Relaxed structures: Fm-3m Au(111) on P21/m ZrS3(001)

10 cells of Au(111) on 4 of ZrS3(001), with [1-21] along [100]; the film is strained by +2.1% and +0.1% in the plane and −1.5% along its normal. The learned potential PET-MAD placed the film on the substrate, for up to three pairs of terminations. DFT then relaxed up to 6 Å on each side of the interface, with the rest of the substrate held and the rest of the film rigid, and the same atoms of each slab alone.

The interface (Au50S72Zr24), relaxed in r2SCAN+rVV10:
146
Lattice="0 5.1429 0 -14.5468 0 0 0 0 50.4" pbc="T T F"
S -13.644 1.978 7.245
S -10.007 1.978 7.245
S -6.37 1.978 7.245
S -2.734 1.978 7.245
S -13.637 5.057 7.238
S -10 5.057 7.238
S -6.364 5.057 7.238
S -2.727 5.057 7.238
Zr -11.821 0.947 8.814
Zr -8.184 0.947 8.814
Zr -4.548 0.947 8.814
Zr -0.911 0.947 8.814
S -11.819 3.519 9.726
S -8.183 3.519 9.726
S -4.546 3.519 9.726
S -0.909 3.519 9.726
S -13.639 0.942 10.678
S -10.002 0.942 10.678
S -6.365 0.942 10.678
S -2.728 0.942 10.678
Zr -13.638 3.515 11.589
Zr -10.001 3.515 11.589
Zr -6.364 3.515 11.589
Zr -2.728 3.515 11.589
S -11.819 2.474 13.149
S -8.183 2.474 13.149
S -4.546 2.474 13.149
S -0.909 2.474 13.149
S -11.819 4.537 13.169
S -8.183 4.537 13.169
S -4.546 4.537 13.169
S -0.909 4.537 13.169
S -13.638 1.086 16.189
S -10.001 1.086 16.189
S -6.364 1.086 16.189
S -2.728 1.086 16.189
S -13.638 3.149 16.209
S -10.001 3.149 16.209
S -6.364 3.149 16.209
S -2.728 3.149 16.209
Zr -11.819 2.108 17.769
Zr -8.183 2.108 17.769
Zr -4.546 2.108 17.769
Zr -0.909 2.108 17.769
S -11.819 4.681 18.666
S -8.183 4.681 18.666
S -4.546 4.681 18.666
S -0.909 4.681 18.666
S -13.638 2.108 19.639
S -10.001 2.108 19.639
S -6.364 2.108 19.639
S -2.728 2.108 19.639
Zr -13.638 4.681 20.535
Zr -10.001 4.681 20.535
Zr -6.364 4.681 20.535
Zr -2.728 4.681 20.535
S -11.819 0.56 22.115
S -8.183 0.56 22.115
S -4.546 0.56 22.115
S -0.909 0.56 22.115
S -11.819 3.64 22.095
S -8.183 3.64 22.095
S -4.546 3.64 22.095
S -0.909 3.64 22.095
S -13.638 2.251 25.135
S -10.001 2.251 25.135
S -6.364 2.251 25.135
S -2.728 2.251 25.135
S -13.638 4.315 25.155
S -10.001 4.315 25.155
S -6.364 4.315 25.155
S -2.728 4.315 25.155
Zr -11.819 3.274 26.715
Zr -8.183 3.274 26.715
Zr -4.546 3.274 26.715
Zr -0.909 3.274 26.715
S -11.821 0.704 27.602
S -8.18 0.703 27.603
S -4.548 0.703 27.603
S -0.907 0.704 27.602
S -13.637 3.289 28.593
S -10.001 3.274 28.591
S -6.364 3.261 28.594
S -2.727 3.275 28.591
Zr -13.637 0.73 29.469
Zr -10.001 0.704 29.462
Zr -6.364 0.678 29.47
Zr -2.727 0.705 29.462
S -11.779 1.766 31.043
S -0.948 1.767 31.042
S -8.221 4.786 31.044
S -4.505 4.787 31.045
S -8.151 1.714 31.08
S -4.578 1.715 31.079
S -11.852 4.838 31.08
S -0.876 4.839 31.08
Au -7.821 2.008 33.816
Au -4.919 2.008 33.816
Au -12.195 4.542 33.815
Au -0.546 4.542 33.814
Au -13.644 1.987 33.895
Au -10.728 1.994 33.855
Au -2.013 1.994 33.856
Au -9.291 4.551 33.856
Au -6.37 4.56 33.894
Au -3.45 4.551 33.855
Au -12.183 1.121 36.179
Au -9.275 1.131 36.163
Au -6.371 1.147 36.157
Au -3.467 1.131 36.163
Au -0.558 1.121 36.179
Au -13.644 3.718 36.164
Au -10.74 3.704 36.172
Au -7.83 3.696 36.185
Au -4.911 3.696 36.185
Au -2.002 3.705 36.172
Au -13.644 0.255 38.482
Au -10.735 0.255 38.482
Au -7.826 0.255 38.482
Au -4.916 0.255 38.482
Au -2.007 0.255 38.482
Au -12.19 2.826 38.482
Au -9.28 2.826 38.482
Au -6.371 2.826 38.482
Au -3.461 2.826 38.482
Au -0.552 2.826 38.482
Au -13.644 1.958 40.814
Au -10.735 1.958 40.814
Au -7.825 1.958 40.814
Au -4.916 1.958 40.814
Au -2.007 1.958 40.814
Au -12.189 4.53 40.814
Au -9.28 4.53 40.814
Au -6.371 4.53 40.814
Au -3.461 4.53 40.814
Au -0.552 4.53 40.814
Au -12.188 1.097 43.197
Au -9.279 1.097 43.197
Au -6.369 1.097 43.197
Au -3.46 1.097 43.197
Au -0.551 1.097 43.197
Au -13.643 3.668 43.197
Au -10.733 3.668 43.197
Au -7.824 3.668 43.197
Au -4.915 3.668 43.197
Au -2.005 3.668 43.197

The strained slab of Fm-3m Au(111) alone (Au50), relaxed in r2SCAN+rVV10:
50
Lattice="0 5.1429 0 -14.5468 0 0 0 0 23.04" pbc="T T F"
Au -13.645 1.979 6.878
Au -10.735 1.98 6.878
Au -7.826 1.981 6.878
Au -4.917 1.98 6.877
Au -2.007 1.979 6.878
Au -12.19 4.551 6.878
Au -9.281 4.552 6.878
Au -6.371 4.553 6.877
Au -3.462 4.551 6.877
Au -0.553 4.551 6.878
Au -12.192 1.118 9.217
Au -9.282 1.118 9.217
Au -6.373 1.118 9.217
Au -3.464 1.118 9.216
Au -0.554 1.118 9.217
Au -13.647 3.689 9.217
Au -10.737 3.689 9.217
Au -7.827 3.69 9.216
Au -4.918 3.689 9.217
Au -2.009 3.689 9.217
Au -13.648 0.255 11.523
Au -10.738 0.255 11.523
Au -7.829 0.255 11.523
Au -4.92 0.255 11.523
Au -2.01 0.255 11.523
Au -12.193 2.827 11.523
Au -9.284 2.827 11.523
Au -6.375 2.827 11.523
Au -3.465 2.827 11.523
Au -0.556 2.827 11.523
Au -13.648 1.959 13.854
Au -10.738 1.959 13.854
Au -7.829 1.959 13.854
Au -4.92 1.959 13.854
Au -2.01 1.959 13.854
Au -12.193 4.53 13.854
Au -9.284 4.53 13.854
Au -6.374 4.53 13.854
Au -3.465 4.53 13.854
Au -0.556 4.53 13.854
Au -12.192 1.097 16.238
Au -9.282 1.097 16.238
Au -6.373 1.097 16.238
Au -3.464 1.097 16.238
Au -0.554 1.097 16.238
Au -13.646 3.669 16.238
Au -10.737 3.669 16.238
Au -7.828 3.669 16.238
Au -4.918 3.669 16.238
Au -2.009 3.669 16.238
